Relaxed surfaces of In2Te2S (Imm2)

Miller indices refer to the conventional cell with roughly a = 4.4 Å, b = 12.8 Å, c = 6.2 Å. A slab's termination, or an adsorbate's site, needn't be the most stable one. Unless it was free, the lattice is the bulk crystal's, which may come from another functional.

A (141) slab (12 In, 6 S and 12 Te atoms), relaxed in r2SCAN+rVV10 with the first 14 atoms held:
30
Lattice="7.328 0 0 1.5282 9.4686 0 0 0 28.9614" pbc="T T F"
S 7.454 6.219 11.537
In 3.673 2.984 11.882
Te 0.911 2.524 12.369
In 6.269 8.159 12.367
Te 3.507 7.63 12.779
S 4.858 3.624 13.893
In 1.077 0.39 14.238
In 3.673 5.564 14.723
Te 7.171 9.397 14.725
Te 0.911 5.035 15.135
S 2.262 1.029 16.249
In 7.337 7.263 16.595
In 1.077 2.969 17.079
Te 4.575 6.803 17.081
Te 6.94 7.478 7.775
Te 7.38 3.345 8.103
In 6.06 5.422 9.386
In 1.652 7.022 9.546
Te 3.378 4.684 9.586
S 3.135 8.926 9.646
In 7.409 1.324 9.893
Te 4.677 0.749 10.454
Te 5.536 2.589 17.115
In 4.389 4.55 18.831
S 8.106 8.036 18.877
In 5.271 0.724 19.028
Te 1.841 3.902 19.553
In 6.165 7.176 20.294
S 5.716 4.944 20.875
Te 3.524 0.099 20.978
